Relaxed crystal structures

TiV2S7 (P21/m), relaxed in r2SCAN+rVV10:
{"group": "P2_1/m", "cell": {"a": 5.92, "b": 3.285, "c": 19.763, "beta": 90.98}, "sites": [["Ti", "2e", 0.2499, 0.25, 0.0006], ["V", "2e", 0.5618, 0.25, 0.2903], ["V", "2e", 0.866, 0.25, 0.7042], ["S", "2e", 0.2218, 0.25, 0.6393], ["S", "2e", 0.2551, 0.25, 0.5408], ["S", "2e", 0.281, 0.25, 0.3698], ["S", "2e", 0.5772, 0.25, 0.7819], ["S", "2e", 0.5862, 0.25, 0.072], ["S", "2e", 0.9163, 0.25, 0.9274], ["S", "2e", 0.9205, 0.25, 0.2343]]}

TiV2S7 (P21/m), relaxed in r2SCAN+rVV10:
{"group": "P2_1/m", "cell": {"a": 8.503, "b": 3.338, "c": 15.118, "beta": 121.04}, "sites": [["Ti", "2e", 0.2508, 0.25, 0.0885], ["V", "2e", 0.1614, 0.75, 0.2885], ["V", "2e", 0.0489, 0.25, 0.4273], ["S", "2e", 0.0481, 0.75, 0.096], ["S", "2e", 0.3304, 0.75, -0.0008], ["S", "2e", 0.501, 0.75, 0.1562], ["S", "2e", 0.352, 0.25, 0.2833], ["S", "2e", 0.9382, 0.25, 0.2475], ["S", "2e", 0.2804, 0.75, 0.458], ["S", "2e", 0.828, 0.75, 0.3952]]}

TiV2S7 (P21/m), relaxed in r2SCAN+rVV10:
{"group": "P2_1/m", "cell": {"a": 5.533, "b": 3.319, "c": 20.458, "beta": 93.85}, "sites": [["Ti", "2e", 0.3083, 0.25, 0.0621], ["V", "2e", 0.7094, 0.25, 0.3592], ["V", "2e", 0.2099, 0.75, 0.3596], ["S", "2e", 0.257, 0.75, 0.9762], ["S", "2e", 0.1205, 0.75, 0.1321], ["S", "2e", 0.4909, 0.75, 0.1399], ["S", "2e", 0.3563, 0.25, 0.2894], ["S", "2e", 0.8572, 0.75, 0.2897], ["S", "2e", 0.0616, 0.25, 0.429], ["S", "2e", 0.5618, 0.75, 0.4289]]}

TiV2S7 (P-1), relaxed in r2SCAN+rVV10:
{"group": "P-1", "cell": {"a": 8.49, "b": 6.66, "c": 15.358, "alpha": 90.01, "beta": 121.77, "gamma": 89.98}, "sites": [["V", "2i", 0.2435, 0.1313, 0.0848], ["V", "2i", 0.2437, 0.6187, 0.0848], ["Ti", "2i", 0.1554, 0.376, 0.2841], ["Ti", "2i", 0.1552, 0.8753, 0.2787], ["V", "2i", 0.0495, 0.109, 0.4305], ["V", "2i", 0.0522, 0.6423, 0.4345], ["S", "2i", 0.0422, 0.3774, 0.0897], ["S", "2i", 0.0473, 0.873, 0.0892], ["S", "2i", 0.3269, 0.3745, -0.0016], ["S", "2i", 0.3228, 0.8755, -0.0008], ["S", "2i", 0.4938, 0.3753, 0.1519], ["S", "2i", 0.4873, 0.8749, 0.1521], ["S", "2i", 0.354, 0.1283, 0.2754], ["S", "2i", 0.3543, 0.6225, 0.2753], ["S", "2i", 0.9285, 0.1234, 0.2462], ["S", "2i", 0.9289, 0.6276, 0.2473], ["S", "2i", 0.2715, 0.3763, 0.4564], ["S", "2i", 0.2817, 0.8748, 0.4566], ["S", "2i", 0.8311, 0.3743, 0.3951], ["S", "2i", 0.8178, 0.8768, 0.3933]]}

TiV2S7 (Pmmn), relaxed in r2SCAN+rVV10:
{"group": "Pmmn", "origin": 2, "cell": {"a": 13.051, "b": 3.312, "c": 8.477}, "sites": [["Ti", "2a", 0.25, 0.25, 0.4092], ["V", "4f", 0.5659, 0.25, 0.8866], ["S", "2b", 0.25, 0.75, 0.1944], ["S", "4f", 0.6714, 0.25, 0.414], ["S", "4f", 0.4389, 0.25, 0.3108], ["S", "4f", 0.3922, 0.25, 0.9237]]}

TiV2S7 (P-1), relaxed in r2SCAN+rVV10:
{"group": "P-1", "cell": {"a": 8.534, "b": 6.67, "c": 15.113, "alpha": 90.16, "beta": 121.03, "gamma": 89.92}, "sites": [["Ti", "2i", 0.2488, 0.1258, 0.0876], ["Ti", "2i", 0.2516, 0.6249, 0.0872], ["V", "2i", 0.1782, 0.3807, 0.2894], ["V", "2i", 0.1519, 0.8616, 0.2852], ["V", "2i", 0.0509, 0.1035, 0.4237], ["V", "2i", 0.0495, 0.6392, 0.4319], ["S", "2i", 0.0483, 0.3775, 0.0956], ["S", "2i", 0.0497, 0.8738, 0.0965], ["S", "2i", 0.3297, 0.3736, -0.0021], ["S", "2i", 0.3278, 0.8756, -0.0027], ["S", "2i", 0.4989, 0.3737, 0.1551], ["S", "2i", 0.4989, 0.8767, 0.1543], ["S", "2i", 0.3512, 0.1233, 0.285], ["S", "2i", 0.3587, 0.6253, 0.2837], ["S", "2i", 0.9445, 0.1252, 0.2481], ["S", "2i", 0.9377, 0.62, 0.248], ["S", "2i", 0.2693, 0.3762, 0.4563], ["S", "2i", 0.2844, 0.8711, 0.4597], ["S", "2i", 0.835, 0.3721, 0.3947], ["S", "2i", 0.8231, 0.8753, 0.394]]}

TiV2S7 (P21/m), relaxed in r2SCAN+rVV10:
{"group": "P2_1/m", "cell": {"a": 8.529, "b": 9.975, "c": 15.181, "beta": 121.37}, "sites": [["Ti", "4f", 0.2516, 0.083, 0.0899], ["Ti", "2e", 0.2518, 0.75, 0.0882], ["V", "2e", 0.1615, 0.25, 0.284], ["V", "4f", 0.161, 0.5922, 0.2877], ["V", "4f", 0.053, 0.0971, 0.4198], ["V", "2e", 0.0368, 0.75, 0.422], ["S", "2e", 0.0477, 0.25, 0.0957], ["S", "4f", 0.048, 0.5846, 0.0957], ["S", "2e", 0.3327, 0.25, 0.0018], ["S", "4f", 0.332, 0.5829, 0.0005], ["S", "2e", 0.5018, 0.25, 0.1589], ["S", "4f", 0.5019, 0.5832, 0.1577], ["S", "4f", 0.352, 0.0815, 0.2845], ["S", "2e", 0.3567, 0.75, 0.2854], ["S", "4f", 0.9372, 0.0822, 0.2448], ["S", "2e", 0.9295, 0.75, 0.2441], ["S", "2e", 0.289, 0.25, 0.4602], ["S", "4f", 0.2755, 0.5842, 0.4566], ["S", "2e", 0.8276, 0.25, 0.3937], ["S", "4f", 0.8367, 0.5802, 0.3996]]}

TiV2S7 (P21/m), relaxed in r2SCAN+rVV10:
{"group": "P2_1/m", "cell": {"a": 8.528, "b": 3.326, "c": 59.536, "beta": 119.57}, "sites": [["Ti", "2e", 0.7304, 0.75, 0.0269], ["Ti", "2e", 0.5417, 0.25, 0.07], ["Ti", "2e", 0.0036, 0.75, 0.1236], ["Ti", "2e", 0.815, 0.25, 0.1671], ["V", "2e", 0.9799, 0.75, 0.2896], ["V", "2e", 0.6206, 0.25, 0.2527], ["V", "2e", 0.2585, 0.75, 0.2175], ["V", "2e", 0.3478, 0.25, 0.3277], ["V", "2e", 0.7162, 0.75, 0.3666], ["V", "2e", 0.0818, 0.25, 0.4046], ["V", "2e", 0.4486, 0.75, 0.4426], ["V", "2e", -0.1836, 0.25, 0.4809], ["S", "2e", 0.3037, -0.25, 0.0471], ["S", "2e", 0.968, 0.25, 0.05], ["S", "2e", 0.8657, 0.25, 0.011], ["S", "2e", 0.4078, 0.75, 0.0861], ["S", "2e", 0.5105, 0.25, 0.0231], ["S", "2e", 0.7613, 0.75, 0.0736], ["S", "2e", 0.5769, -0.25, 0.145], ["S", "2e", 0.2419, 0.25, 0.1469], ["S", "2e", 0.1389, 0.25, 0.1078], ["S", "2e", 0.6854, 0.75, 0.1842], ["S", "2e", 0.7823, 0.25, 0.1199], ["S", "2e", 0.0296, 0.75, 0.1692], ["S", "2e", 1.0581, 0.25, 0.216], ["S", "2e", 0.4092, 0.25, 0.2074], ["S", "2e", 0.7815, 0.75, 0.2446], ["S", "2e", 0.8081, 0.25, 0.2968], ["S", "2e", 0.5197, 0.75, 0.3213], ["S", "2e", 0.5412, 0.25, 0.3727], ["S", "2e", 0.2527, 0.75, 0.3978], ["S", "2e", 0.2771, 0.25, 0.4494], ["S", "2e", 0.3555, 0.25, 0.5125], ["S", "2e", 0.4395, 0.75, 0.2597], ["S", "2e", 0.1499, 0.25, 0.2827], ["S", "2e", 0.1745, 0.75, 0.3343], ["S", "2e", -0.1136, 0.25, 0.3597], ["S", "2e", -0.0907, 0.75, 0.4113], ["S", "2e", 0.6204, 0.25, 0.4359], ["S", "2e", 0.9882, 0.75, 0.4742]]}

TiV2S7 (P-1), relaxed in HSE06+D3:
{"group": "P-1", "cell": {"a": 8.246, "b": 6.645, "c": 14.711, "alpha": 89.71, "beta": 121.36, "gamma": 90.14}, "sites": [["Ti", "2i", 0.2574, 0.1245, 0.0898], ["Ti", "2i", 0.2554, 0.6247, 0.0875], ["V", "2i", 0.16, 0.3703, 0.2881], ["V", "2i", 0.1809, 0.8385, 0.2873], ["V", "2i", 0.0502, 0.1135, 0.4247], ["V", "2i", 0.053, 0.6257, 0.431], ["S", "2i", 0.051, 0.3752, 0.0963], ["S", "2i", 0.0489, 0.8732, 0.0965], ["S", "2i", 0.3319, 0.3751, -0.0035], ["S", "2i", 0.3299, 0.8759, -0.0045], ["S", "2i", 0.51, 0.3745, 0.1573], ["S", "2i", 0.51, 0.8743, 0.1563], ["S", "2i", 0.3598, 0.1172, 0.2856], ["S", "2i", 0.3801, 0.6192, 0.2921], ["S", "2i", 0.9409, 0.1185, 0.2473], ["S", "2i", 0.9355, 0.6215, 0.2442], ["S", "2i", 0.2896, 0.3703, 0.4596], ["S", "2i", 0.2881, 0.8732, 0.4607], ["S", "2i", 0.8216, 0.3739, 0.3929], ["S", "2i", 0.8229, 0.8684, 0.3911]]}

TiV2S7 (P-1), relaxed in HSE06+D3:
{"group": "P-1", "cell": {"a": 8.206, "b": 6.627, "c": 15.036, "alpha": 89.87, "beta": 122.33, "gamma": 90.08}, "sites": [["V", "2i", 0.2533, 0.1252, 0.0873], ["V", "2i", 0.2502, 0.6245, 0.0854], ["Ti", "2i", 0.1605, 0.3748, 0.2838], ["Ti", "2i", 0.1673, 0.8784, 0.2777], ["V", "2i", 0.0506, 0.1125, 0.4297], ["V", "2i", 0.0571, 0.636, 0.4323], ["S", "2i", 0.0478, 0.3786, 0.0905], ["S", "2i", 0.0453, 0.8711, 0.0887], ["S", "2i", 0.3286, 0.3766, -0.0018], ["S", "2i", 0.3268, 0.8744, -0.0025], ["S", "2i", 0.5042, 0.3773, 0.1544], ["S", "2i", 0.5043, 0.8731, 0.1536], ["S", "2i", 0.3727, 0.1277, 0.2816], ["S", "2i", 0.3682, 0.623, 0.2781], ["S", "2i", 0.9276, 0.1239, 0.2433], ["S", "2i", 0.9301, 0.6262, 0.2471], ["S", "2i", 0.285, 0.3754, 0.4592], ["S", "2i", 0.2901, 0.8775, 0.46], ["S", "2i", 0.8231, 0.3786, 0.3951], ["S", "2i", 0.8161, 0.8771, 0.3896]]}
